Relaxed structures: Al0.25Ga0.75As0.75Sb0.25/In0.3125Al0.6875As on InP(001)

Each layer is strained to the substrate's lattice, and an alloy is one quasirandom cell.

A superlattice of the two layers (Al19As41Ga20In9Sb7), relaxed in r2SCAN:
96
Lattice="8.3226 0 0 0 8.3226 0 0 0 34.0978" pbc="T T T"
Ga 4.224 8.305 0.643
Ga 4.136 4.176 0.715
Ga 8.258 8.307 0.692
Ga 0.026 4.176 0.78
As 6.206 0 2.084
As 6.206 4.163 2.058
As 2.122 4.18 2.156
Sb 2.114 8.305 2.153
Ga 6.156 2.11 3.44
Ga 6.156 6.214 3.444
Ga 2.188 2.174 3.576
Ga 2.189 6.149 3.613
As 4.214 2.114 4.972
Sb 8.291 2.121 4.962
As 4.222 6.213 4.987
Sb 8.283 6.202 4.979
Al 4.269 0.008 6.308
Ga 4.207 4.158 6.409
Ga 8.211 0.006 6.452
Al 8.31 4.155 6.594
Sb 2.1 8.318 7.826
As 6.204 0 7.85
As 2.123 4.161 7.852
As 6.217 4.162 7.866
Ga 6.227 2.094 9.21
Al 6.229 6.228 9.213
Ga 2.09 2.157 9.29
Al 2.089 6.146 9.311
As 4.191 2.105 10.595
As 8.287 2.099 10.616
As 4.193 6.213 10.592
As 8.286 6.216 10.617
Ga 4.237 0.001 11.885
Ga 8.225 0.001 11.976
Ga 4.193 4.156 11.973
Ga 8.283 4.154 12.025
As 2.114 4.149 13.322
Sb 2.124 0.01 13.384
As 6.175 0.001 13.383
As 6.201 4.156 13.389
Ga 6.129 2.094 14.763
Ga 2.194 2.202 14.818
Ga 2.193 6.119 14.775
Ga 6.131 6.225 14.756
Sb 8.312 2.102 16.203
As 4.154 6.123 16.243
Sb 0.006 6.218 16.169
As 4.172 2.197 16.279
In 4.126 8.307 17.726
Al 4.158 4.177 17.774
In 0.044 8.305 17.927
In 0.003 4.176 17.974
As 6.09 4.256 19.294
As 6.192 8.23 19.328
As 2.227 4.161 19.364
As 2.143 0.004 19.456
Al 6.2 6.236 20.723
Al 2.123 2.099 20.767
In 6.198 2.088 20.759
Al 2.123 6.227 20.754
As 4.181 6.245 22.135
As 8.304 6.232 22.056
As 0.093 2.089 22.177
As 4.061 2.081 22.26
Al 4.166 4.196 23.515
Al 8.315 4.193 23.476
Al 4.163 8.292 23.52
Al 8.317 8.29 23.482
As 2.071 4.274 24.795
As 2.08 8.217 24.818
As 6.235 0.002 24.885
As 6.247 4.162 24.864
In 2.096 2.095 26.248
Al 2.09 6.233 26.243
Al 6.226 6.23 26.242
Al 6.225 2.096 26.254
As 0.008 6.246 27.53
As 4.146 6.15 27.617
As 8.222 2.076 27.653
As 4.259 2.176 27.738
In 0.015 4.201 29.143
Al 4.153 4.201 29.14
In 0.002 8.281 29.157
In 4.16 8.287 29.16
As 2.178 4.167 30.65
As 6.148 4.294 30.557
As 2.076 0.001 30.749
As 6.247 8.211 30.706
In 6.24 2.138 32.027
Al 2.09 2.103 32.051
Al 2.089 6.226 32.053
Al 6.236 6.2 32.07
As -0.001 6.205 33.423
As 4.164 6.221 33.404
As 0.088 2.114 33.495
As 4.077 2.099 33.476
